Relaxed structures from a DFT study of a Si dangling bond (backed by three Si, a centre of the Pb family) near the interface of HfO2/SiO2 on Si(110)

They can include metastable forms and reference structures, such as a clean host or a free molecule. Learned potentials proposed many of the starting structures, and made any amorphous part.

A periodic cell (H3Hf34O130Si122, net moment 1 μB), relaxed in HSE06:
289
Lattice="10.8885 0 0 0 11.549 0 -0.6497 0.8591 35.8661" pbc="T T T"
Si 2.414 5.844 0.188
Si 8.037 5.988 0.31
Si 1.189 7.898 0.333
Si 6.732 7.964 0.283
Si 2.562 9.851 0.257
Si 6.782 3.951 0.378
Si 7.921 10.03 0.351
Si 6.517 0.373 0.534
Si 8.126 2.039 0.539
Si 2.607 2.126 0.489
Si 1.252 0.214 0.575
Si 1.128 3.93 0.56
Si 3.944 5.95 2.095
Si 5.324 7.893 2.2
Si 3.907 9.785 2.232
Si 5.37 4.054 2.294
Si 9.36 5.967 2.296
Si 10.741 7.905 2.299
Si 9.349 9.842 2.28
Si 5.199 0.192 2.411
Si 9.46 2.085 2.437
Si 3.95 2.164 2.398
Si 10.789 0.157 2.467
Si 10.716 4.043 2.466
Si 2.612 5.971 4.126
Si 6.661 0.169 4.25
Si 6.681 4.056 4.242
Si 8.029 5.98 4.226
Si 1.211 7.877 4.22
Si 6.639 7.877 4.174
Si 2.592 9.778 4.21
Si 8.015 9.793 4.22
Si 1.27 0.168 4.32
Si 2.563 2.141 4.289
Si 8.005 2.103 4.27
Si 1.23 4.073 4.324
Si 5.308 4.045 6.148
Si 3.938 5.961 6.103
Si 5.306 7.872 6.11
Si 3.961 9.794 6.137
Si 5.303 0.18 6.156
Si 10.743 0.176 6.171
Si 3.959 2.117 6.175
Si 9.388 2.112 6.187
Si 10.745 4.049 6.234
Si 9.383 5.97 6.152
Si 10.763 7.876 6.159
Si 9.382 9.793 6.15
Si 6.638 7.868 8.042
Si 1.254 11.724 8.036
Si 2.603 2.11 8.096
Si 8.021 2.11 8.111
Si 6.658 4.032 8.074
Si 2.601 5.944 8.072
Si 8.016 5.959 8.056
Si 1.255 7.884 8.066
Si 2.609 9.804 8.073
Si 8.001 9.791 8.069
Si 6.655 11.731 8.073
Si 1.237 4.027 8.151
Si 9.451 5.964 9.913
Si -0.157 11.711 9.876
Si 9.431 2.099 10.012
Si 5.324 4.011 10.015
Si 3.932 5.914 10.038
Si -0.113 7.892 9.968
Si 5.264 7.868 9.956
Si 3.928 9.809 10.043
Si 9.386 9.795 9.973
Si 5.293 11.731 9.992
Si 3.923 2.112 10.05
Si -0.12 4.036 10.089
Si 6.878 4.006 11.803
Si 8.108 5.981 11.789
Si 6.725 7.86 11.774
Si 1.149 11.721 11.768
Si 2.452 2.119 11.921
Si 1.248 7.844 11.885
Si 8.065 9.797 11.927
Si 6.705 11.737 11.861
Si 8.124 2.041 11.966
Si 2.557 5.917 11.993
Si 2.525 9.819 11.972
Si 1.079 4.022 12.15
Si 5.211 0.326 13.607
Si 5.423 4.071 13.552
Si 3.947 2.273 13.682
Si 5.396 7.966 13.666
Si 4.098 9.868 13.738
Si -0.14 11.719 13.695
Si 4.093 5.963 13.79
Si 9.289 5.982 13.793
Si -0.081 7.775 13.791
Si 9.494 9.692 13.844
Si 9.209 1.904 14.097
Si 10.454 3.981 14.137
O 1.217 11.894 14.669
H 8.293 6.176 14.884
O 6.355 8.325 14.952
O 3.372 2.751 15.179
O 5.685 3.982 15.225
O 0.836 7.772 15.188
O 3.529 5.454 15.285
O 8.716 9.399 15.273
O 8.196 1.514 15.369
O 3.825 9.657 15.361
O 0.239 4.224 15.651
Si 4.157 4.037 15.865
Si 7.226 9.294 15.897
O 6.753 10.864 15.974
Si 1.239 11.529 16.227
O 0.429 10.136 16.331
Si 7.553 0.613 16.578
Si 0.913 8.61 16.555
Si 3.422 9.897 16.884
O 2.685 11.341 16.902
O 0.474 1.109 17.029
Si -0.153 4.501 17.182
O 2.394 8.674 17.201
O 9.38 5.383 17.341
O 7.138 8.615 17.345
O 6.487 1.437 17.503
O 4.078 3.95 17.452
O 8.702 11.625 17.593
O -0.081 8.038 17.662
O 10.399 3.162 18.011
O 1.032 5.258 17.985
O 4.498 9.93 18.091
Si 0.454 1.927 18.394
O 7.025 5.926 18.598
Si 8.611 5.773 18.684
O 1.908 2.315 19.001
Si 6.483 1.823 19.087
O 8.952 7.351 19.129
Hf 6.829 7.965 19.151
Si 10.451 8.021 19.214
O 7.269 3.191 19.318
Hf 3.622 3.735 19.348
Hf 9.08 11.152 19.46
O -0.145 1.025 19.632
Si 1.216 5.56 19.587
Si 4.206 9.504 19.648
O 4.982 2.071 19.744
O 4.754 7.929 19.661
O 2.799 5.589 19.826
O 7.24 0.635 19.944
O 10.349 9.461 19.941
O 7.696 9.639 19.881
O 0.553 7.001 19.967
O 8.956 5.009 20.069
O 2.717 9.82 20.13
O 0.538 4.39 20.461
O 4.99 4.8 20.499
Hf 6.965 4.567 20.713
O 5.219 10.15 20.722
O 6.677 6.737 20.994
Hf 1.59 1.465 21.063
O 2.974 2.956 21.127
Hf 4.47 6.663 21.41
O 9.012 11.304 21.507
Hf 6.9 10.781 21.591
O 3.153 12.041 21.794
Hf 10.066 4.684 21.912
Hf 4.57 2.112 21.969
O 6.369 3.076 22.049
O 3.073 7.984 22.022
O 0.7 11.21 21.976
O 9.518 7.469 22.078
Hf 2.466 10.008 22.14
Hf 9.97 9.453 22.212
O 8.049 5.047 22.505
O 7.771 9.229 22.589
O 5.639 12.021 22.621
O 9.427 2.904 22.693
O 0.992 2.166 22.812
O 3.379 5.594 22.785
Hf 7.712 7.141 22.796
O 0.924 8.793 22.93
O 0.493 5.571 22.974
O 5.587 7.41 23.092
Hf 10.117 0.895 23.229
Hf 1.761 6.99 23.443
O 3.74 2.904 23.71
Hf 7.554 2.918 23.742
O 3.764 10.029 23.759
O 8.211 0.993 23.868
O 9.772 10.509 23.875
O 5.959 4.691 24.444
Hf 3.994 4.851 24.521
Hf 4.858 8.499 24.616
O 6.26 10.131 24.625
Hf 4.949 11.686 24.57
Hf 1.892 2.306 24.727
O 8.315 6.726 24.739
O 6.036 1.878 24.801
O 3.315 7.119 24.826
O 0.18 1.162 25
O 3.113 0.789 25.249
O 2.073 4.286 25.258
O 0.675 6.808 25.353
Hf 8.258 10.538 25.4
O 7.932 3.527 25.64
Hf 7.13 5.452 26.005
O 5.846 7.091 25.992
O 9.667 9.201 25.975
Hf 9.782 7.328 26.106
O 8.887 12.021 26.459
O 3.88 5.417 26.647
O 4.485 9.231 26.589
O 5.228 11.809 26.629
Hf 6.429 2.353 26.742
Hf 1.741 5.682 26.797
O 1.588 2.059 26.877
Hf -0.11 12.077 27.041
O 7.344 9.867 27.073
O 4.399 2.567 27.212
O 8.57 6.138 27.317
Hf 3.235 0.808 27.405
O 6.217 4.281 27.404
O 1.721 10.841 27.37
Hf 4.442 7.34 27.456
O 0.133 4.685 27.569
O 2.429 7.545 27.602
Hf 5.693 10.212 27.907
O -0.144 7.429 27.972
Hf 1.107 9.045 28.269
Hf 4.387 4.194 28.426
O 6.834 1.623 28.502
O -0.435 1.768 28.471
O 2.448 4.56 28.465
O -0.504 10.461 28.484
Hf 1.026 3.055 28.696
O 5.328 8.509 28.93
Hf 9.757 5.685 28.975
O 4.89 6.071 29.028
O 4.272 11.442 29.007
O 2.62 1.839 29.26
O 8.249 4.629 29.728
O 8.054 11.3 29.684
Si 9.523 10.658 29.853
Si 7.312 1.161 29.961
O 0.185 4.351 30.13
O 1.737 8.958 30.072
O 4.668 3.303 30.327
O 9.248 9.199 30.388
Hf 4.096 1.145 30.582
O 8.328 2.202 30.632
O 9.717 6.756 30.637
Hf 5.354 7.235 30.632
O 6.02 0.915 30.889
O -0.451 11.51 30.869
O 7.215 7.592 31.026
Si 8.168 3.751 31.071
Si 8.779 7.917 31.219
O 3.985 8.402 31.378
Si 2.393 8.493 31.493
O 0.427 2.33 31.642
Si 0.048 3.91 31.701
Si 5.189 4.056 31.721
O 4.837 5.604 31.703
O 6.786 3.911 31.878
O 1.794 7.051 31.919
Si -0.211 0.911 32.134
O 9.387 4.093 32.106
O 3.302 11.783 32.126
O 1.105 4.667 32.657
O 1.992 9.525 32.655
O 4.435 3.124 32.836
O 8.978 8.307 32.776
O 9.298 1.115 32.945
Si 2.289 11.034 33.138
O 0.877 11.804 33.112
Si 1.295 6.198 33.185
O -0.171 6.617 33.681
Si 9.586 7.667 34.103
Si 8.982 1.146 34.52
Si 4.377 3.066 34.464
O 2.28 6.405 34.476
O 2.753 10.93 34.7
O 8.17 2.486 34.946
O 8.438 6.871 34.912
O 8.194 11.328 34.911
O 5.061 1.697 35.013
O 2.838 3.069 34.954
O 5.14 4.41 34.974
O -0.62 8.819 35.012
H 5.183 8.789 34.956
O -0.491 1.238 35.25
H -0.468 4.614 35.29

A periodic cell (H3Hf34O130Si122, charge -1), relaxed in HSE06:
289
Lattice="10.8885 0 0 0 11.549 0 -0.6497 0.8591 35.8661" pbc="T T T"
Si 2.409 5.85 0.19
Si 8.03 5.992 0.307
Si 1.183 7.903 0.332
Si 6.725 7.969 0.281
Si 2.556 9.855 0.258
Si 7.915 10.034 0.35
Si 6.773 3.955 0.371
Si 6.51 0.377 0.528
Si 8.119 2.043 0.534
Si 2.602 2.131 0.485
Si 1.245 0.22 0.572
Si 1.122 3.935 0.555
Si 3.937 5.957 2.094
Si 5.316 7.901 2.198
Si 3.898 9.793 2.231
Si 5.362 4.06 2.288
Si 9.35 5.973 2.292
Si 10.732 7.912 2.295
Si 9.34 9.849 2.277
Si 5.192 0.2 2.401
Si 9.45 2.092 2.433
Si 3.941 2.172 2.393
Si 10.779 0.165 2.462
Si 10.708 4.049 2.46
Si 2.603 5.98 4.124
Si 6.65 0.178 4.241
Si 6.67 4.065 4.239
Si 8.019 5.988 4.223
Si 1.201 7.885 4.218
Si 6.628 7.886 4.174
Si 2.581 9.787 4.207
Si 8.005 9.802 4.218
Si 1.26 0.178 4.316
Si 7.995 2.112 4.268
Si 2.554 2.151 4.285
Si 1.219 4.082 4.32
Si 5.294 0.191 6.146
Si 5.296 4.054 6.147
Si 3.925 5.972 6.104
Si 9.371 5.98 6.149
Si 5.294 7.884 6.11
Si 3.949 9.806 6.134
Si 9.37 9.803 6.149
Si 10.732 0.186 6.169
Si 3.947 2.126 6.173
Si 9.377 2.122 6.186
Si 10.734 4.059 6.232
Si 10.752 7.887 6.157
Si 6.625 7.881 8.042
Si 1.242 11.736 8.036
Si 6.639 0.194 8.064
Si 2.591 2.123 8.097
Si 8.009 2.118 8.109
Si 6.647 4.041 8.073
Si 2.587 5.956 8.074
Si 8 5.973 8.052
Si 1.241 7.898 8.067
Si 2.6 9.816 8.073
Si 7.987 9.805 8.065
Si 1.222 4.037 8.151
Si 9.439 5.984 9.905
Si -0.172 11.726 9.874
Si 9.409 2.11 10.02
Si 5.312 4.014 10.014
Si 3.926 5.924 10.036
Si -0.128 7.916 9.972
Si 5.254 7.883 9.959
Si 3.922 9.828 10.038
Si 9.362 9.816 9.977
Si 5.293 11.743 9.989
Si 3.907 2.115 10.051
Si -0.146 4.051 10.084
Si 6.871 4.009 11.8
Si 8.093 5.988 11.779
Si 6.718 7.874 11.781
Si 1.153 11.731 11.754
Si 2.437 2.141 11.925
Si 1.262 7.876 11.872
Si 8.014 9.845 11.917
Si 6.596 11.758 11.917
Si 8.08 2.017 11.963
Si 2.544 5.931 11.985
Si 2.552 9.847 11.986
Si 1.064 4.035 12.133
Si 5.389 4.074 13.525
Si 3.96 2.225 13.652
Si 5.367 8.024 13.656
Si 4.158 10 13.723
Si -0.145 11.709 13.675
Si 4.088 5.99 13.778
Si 9.289 5.984 13.775
Si -0.087 7.783 13.76
Si 9.472 9.688 13.807
Si 5.378 0.406 13.866
Si 9.203 1.89 14.083
Si 10.443 3.976 14.12
O 1.207 11.863 14.663
H 8.301 6.194 14.871
O 6.328 8.327 14.964
O 3.35 2.757 15.145
O 5.664 3.995 15.202
O 0.803 7.789 15.179
O 3.514 5.466 15.271
O 8.725 9.353 15.25
O 3.774 9.633 15.32
O 8.257 1.488 15.404
O 0.23 4.216 15.645
Si 4.133 4.034 15.826
Si 7.255 9.233 15.91
O 6.824 10.782 16.152
Si 1.244 11.519 16.221
O 0.41 10.143 16.372
Si 0.898 8.612 16.549
Si 7.583 0.6 16.596
Si 3.419 9.873 16.847
O 2.687 11.322 16.904
O 0.506 1.123 17.02
Si -0.142 4.49 17.174
O 2.381 8.661 17.194
O 7.194 8.479 17.333
O 4.062 3.948 17.428
O 9.393 5.374 17.355
O 6.515 1.438 17.514
O 8.755 11.68 17.637
O -0.084 8.023 17.666
O 10.416 3.159 18.026
O 1.044 5.244 17.987
O 4.5 9.884 18.062
Si 0.474 1.922 18.387
O 7.045 5.878 18.646
Si 8.634 5.75 18.704
O 1.928 2.314 19.002
Si 6.509 1.81 19.09
Hf 6.848 7.94 19.147
O 8.969 7.325 19.162
Si 10.466 8.005 19.217
O 7.301 3.17 19.344
Hf 3.64 3.72 19.319
Hf 9.111 11.147 19.466
O -0.111 1.019 19.638
Si 1.234 5.547 19.585
Si 4.21 9.479 19.62
O 5.003 2.065 19.743
O 4.767 7.906 19.66
O 2.82 5.576 19.825
O 7.708 9.629 19.862
O 7.254 0.622 19.958
O 0.573 6.988 19.971
O 10.362 9.442 19.956
O 8.985 4.987 20.089
O 2.726 9.795 20.12
O 0.564 4.381 20.474
O 5.004 4.781 20.498
Hf 6.982 4.558 20.715
O 5.221 10.139 20.694
O 6.682 6.721 21.009
Hf 1.605 1.467 21.054
O 2.991 2.95 21.122
Hf 4.477 6.642 21.395
O 9.023 11.293 21.518
Hf 6.901 10.761 21.563
O 3.165 12.03 21.78
Hf 10.084 4.665 21.917
Hf 4.585 2.101 21.95
O 3.082 7.968 22.021
O 0.714 11.202 21.978
O 6.38 3.065 22.059
O 9.531 7.454 22.095
Hf 2.476 9.998 22.122
Hf 9.977 9.438 22.211
O 8.064 5.031 22.518
O 7.774 9.214 22.578
O 5.652 12.005 22.613
O 9.436 2.882 22.691
O 1.002 2.158 22.812
O 3.386 5.582 22.785
Hf 7.718 7.129 22.797
O 0.935 8.784 22.926
O 0.504 5.559 22.985
O 5.592 7.397 23.097
Hf 10.128 0.878 23.22
Hf 1.772 6.983 23.438
O 3.748 2.89 23.708
Hf 7.568 2.905 23.741
O 3.774 10.021 23.747
O 8.229 0.981 23.887
O 9.781 10.493 23.879
O 5.965 4.683 24.448
Hf 3.999 4.832 24.512
Hf 4.861 8.49 24.606
O 6.267 10.123 24.628
Hf 4.957 11.676 24.558
Hf 1.901 2.293 24.719
O 8.318 6.72 24.746
O 6.045 1.867 24.797
O 3.316 7.115 24.83
O 0.191 1.146 24.997
O 3.12 0.776 25.246
O 2.078 4.273 25.256
O 0.676 6.803 25.357
Hf 8.266 10.54 25.393
O 7.937 3.519 25.642
Hf 7.134 5.446 26.003
O 5.851 7.086 25.993
O 9.672 9.198 25.981
Hf 9.784 7.325 26.107
O 8.893 12.015 26.466
O 3.885 5.409 26.643
O 4.486 9.225 26.585
O 5.232 11.804 26.624
Hf 6.432 2.346 26.736
Hf 1.747 5.673 26.787
O 1.594 2.052 26.874
Hf -0.103 12.071 27.037
O 7.349 9.865 27.07
O 4.401 2.562 27.205
O 8.574 6.132 27.319
Hf 3.241 0.801 27.398
O 6.222 4.274 27.404
Hf 4.443 7.335 27.448
O 1.726 10.834 27.367
O 0.138 4.681 27.565
O 2.429 7.537 27.6
Hf 5.696 10.206 27.898
O -0.146 7.428 27.977
Hf 1.109 9.038 28.265
Hf 4.391 4.188 28.42
O 6.832 1.619 28.498
O -0.43 1.763 28.467
O 2.452 4.555 28.462
O -0.499 10.458 28.483
Hf 1.03 3.05 28.691
O 5.329 8.503 28.924
Hf 9.762 5.682 28.972
O 4.892 6.066 29.021
O 4.277 11.437 29.003
O 2.623 1.834 29.258
O 8.251 4.627 29.724
O 8.055 11.297 29.678
Si 9.523 10.655 29.848
Si 7.312 1.157 29.956
O 0.187 4.345 30.126
O 1.738 8.955 30.069
O 4.671 3.297 30.32
O 9.244 9.195 30.379
Hf 4.097 1.14 30.579
O 8.328 2.199 30.625
O 9.718 6.753 30.635
Hf 5.355 7.23 30.625
O 6.023 0.91 30.887
O -0.455 11.508 30.866
O 7.216 7.585 31.019
Si 8.168 3.748 31.066
Si 8.779 7.914 31.215
O 3.985 8.396 31.372
Si 2.393 8.489 31.49
O 0.426 2.326 31.641
Si 0.049 3.907 31.698
Si 5.188 4.051 31.716
O 4.838 5.599 31.695
O 6.785 3.906 31.872
O 1.791 7.048 31.914
Si -0.215 0.909 32.132
O 9.386 4.089 32.1
O 3.3 11.779 32.12
O 1.104 4.667 32.652
O 1.995 9.522 32.65
O 4.43 3.121 32.827
O 8.976 8.311 32.769
O 9.292 1.113 32.939
Si 2.288 11.031 33.137
O 0.874 11.797 33.103
Si 1.288 6.199 33.183
O -0.183 6.615 33.666
Si 9.581 7.669 34.099
Si 8.977 1.147 34.518
Si 4.373 3.066 34.459
O 2.271 6.412 34.472
O 2.749 10.931 34.697
O 8.167 2.489 34.939
O 2.834 3.069 34.946
O 8.429 6.878 34.904
H 5.181 8.794 34.95
O 8.187 11.33 34.904
O 5.061 1.698 34.998
O 5.136 4.412 34.96
O -0.618 8.822 35
O -0.491 1.236 35.236
H -0.467 4.621 35.279
